Relaxed structures: P63/mmc Ti2AlC(0001) on Fm-3m PbS(111)

7 cells of Ti2AlC(0001) on 4 of PbS(111), with [1-540] along [01-1]; the film is strained by +4.1% and +4.1% in the plane and −2.1% along its normal. The learned potential PET-MAD placed the film on the substrate, for up to three pairs of terminations. DFT then relaxed up to 6 Å on each side of the interface, with the rest of the substrate held and the rest of the film rigid, and the same atoms of each slab alone.

The interface (14 Al, 14 C, 28 Pb, 28 S and 28 Ti atoms), relaxed in r2SCAN+rVV10:
112
Lattice="4.2033 7.2804 0 -8.4066 0 0 0 0 50.4" pbc="T T F"
Pb -2.098 6.238 7.12
Pb 2.106 6.238 7.12
S -4.202 5.035 8.432
S 0.001 5.035 8.432
S -6.309 1.086 8.639
S -2.106 1.086 8.639
Pb -4.207 0.047 10.272
Pb -0.003 0.047 10.272
Pb -6.3 3.638 10.278
Pb -2.097 3.638 10.278
S -4.202 2.513 11.945
S 0.001 2.513 11.945
S -2.103 5.988 12.041
S 2.101 5.988 12.041
Pb -6.305 1.213 13.724
Pb -2.102 1.213 13.724
Pb -4.203 4.854 13.724
Pb 0 4.854 13.724
S -4.203 0 15.44
S 0 0 15.44
S -2.102 3.64 15.44
S 2.102 3.64 15.44
Pb -4.203 2.427 17.156
Pb 0 2.427 17.156
Pb -2.102 6.067 17.156
Pb 2.102 6.067 17.156
S -6.305 1.213 18.872
S -2.102 1.213 18.872
S -4.203 4.854 18.872
S 0 4.854 18.872
Pb -4.203 0 20.588
Pb 0 0 20.588
Pb -2.102 3.64 20.588
Pb 2.102 3.64 20.588
S -4.203 2.427 22.304
S 0 2.427 22.304
S -2.102 6.067 22.304
S 2.102 6.067 22.304
Pb -6.305 1.213 24.02
Pb -2.102 1.213 24.02
Pb -4.203 4.854 24.02
Pb 0 4.854 24.02
S -2.038 3.595 25.745
S 2.049 3.604 25.66
S -8.34 0.038 25.831
S -4.28 0.058 25.778
Pb -4.312 2.395 27.236
Pb -2.067 6.147 27.299
Pb 0.045 2.38 27.358
Pb 1.123 5.636 29.593
Pb -5.605 0.815 29.801
Pb -2.359 1.734 29.76
S -4.838 3.722 30.442
S -1.742 4.989 30.431
S 3.966 6.981 30.424
S 0.54 2.809 30.535
Ti -3.682 5.217 32.082
Ti -7.378 1.051 32.165
Ti -4.251 2.11 32.2
Ti -1.217 3.197 32.162
Ti 1.774 4.093 32.17
Ti -0.68 6.234 32.213
Ti 2.326 7.247 32.2
C -3.676 0.36 33.294
C -0.692 1.392 33.3
C -6.068 2.424 33.304
C -3.067 3.481 33.283
C -0.067 4.522 33.311
C 2.942 5.547 33.29
C -2.48 6.595 33.272
Ti -5.49 0.701 34.408
Ti -2.464 1.747 34.407
Ti 0.531 2.784 34.425
Ti -4.862 3.843 34.416
Ti -1.9 4.862 34.416
Ti 1.131 5.887 34.416
Ti -4.266 6.921 34.418
Al -1.88 0.015 36.642
Al -7.285 1.055 36.642
Al -4.282 2.095 36.642
Al -1.28 3.135 36.642
Al 1.723 4.175 36.642
Al -3.682 5.215 36.642
Al -0.679 6.255 36.642
Ti -5.484 0.71 38.85
Ti -2.482 1.75 38.85
Ti 0.52 2.79 38.85
Ti -4.884 3.83 38.85
Ti -1.882 4.87 38.85
Ti 1.121 5.91 38.85
Ti -4.284 6.95 38.85
C -3.682 0.364 39.972
C -0.68 1.404 39.972
C -6.084 2.444 39.972
C -3.082 3.484 39.972
C -0.079 4.524 39.972
C 2.923 5.564 39.972
C -2.481 6.604 39.972
Ti -1.881 0.017 41.1
Ti -7.285 1.057 41.1
Ti -4.283 2.097 41.1
Ti -1.28 3.137 41.1
Ti 1.722 4.177 41.1
Ti -3.682 5.217 41.1
Ti -0.68 6.257 41.1
Al -5.474 0.713 43.283
Al -2.472 1.753 43.283
Al 0.531 2.793 43.283
Al -4.874 3.833 43.283
Al -1.871 4.873 43.283
Al 1.131 5.913 43.283
Al -4.273 6.953 43.283

The strained slab of P63/mmc Ti2AlC(0001) alone (14 Al, 14 C and 28 Ti atoms), relaxed in r2SCAN+rVV10:
56
Lattice="4.2033 7.2804 0 -8.4066 0 0 0 0 25.6" pbc="T T F"
Ti -7.279 1.037 7.245
Ti -4.277 2.078 7.245
Ti -1.275 3.118 7.245
Ti 1.728 4.158 7.245
Ti -3.676 5.198 7.245
Ti -0.674 6.238 7.245
Ti 2.328 7.278 7.245
C -3.678 0.343 8.288
C -0.675 1.383 8.288
C -6.08 2.423 8.288
C -3.077 3.463 8.288
C -0.075 4.503 8.288
C 2.927 5.543 8.288
C -2.477 6.583 8.288
Ti -5.479 0.69 9.448
Ti -2.477 1.73 9.448
Ti 0.526 2.77 9.448
Ti -4.879 3.81 9.448
Ti -1.876 4.85 9.448
Ti 1.126 5.89 9.448
Ti -4.278 6.93 9.448
Al -1.882 0.004 11.672
Al -7.287 1.044 11.672
Al -4.284 2.084 11.672
Al -1.282 3.124 11.672
Al 1.72 4.164 11.672
Al -3.684 5.204 11.672
Al -0.681 6.244 11.672
Ti -5.486 0.698 13.881
Ti -2.484 1.738 13.881
Ti 0.518 2.778 13.881
Ti -4.886 3.818 13.881
Ti -1.884 4.858 13.881
Ti 1.119 5.899 13.881
Ti -4.285 6.939 13.881
C -3.684 0.352 15.002
C -0.682 1.392 15.002
C -6.086 2.432 15.002
C -3.083 3.472 15.002
C -0.081 4.512 15.002
C 2.921 5.553 15.002
C -2.483 6.593 15.002
Ti -1.883 0.006 16.13
Ti -7.287 1.046 16.13
Ti -4.285 2.086 16.13
Ti -1.282 3.126 16.13
Ti 1.72 4.166 16.13
Ti -3.684 5.206 16.13
Ti -0.682 6.246 16.13
Al -5.476 0.702 18.314
Al -2.474 1.742 18.314
Al 0.529 2.782 18.314
Al -4.876 3.822 18.314
Al -1.873 4.862 18.314
Al 1.129 5.902 18.314
Al -4.275 6.942 18.314
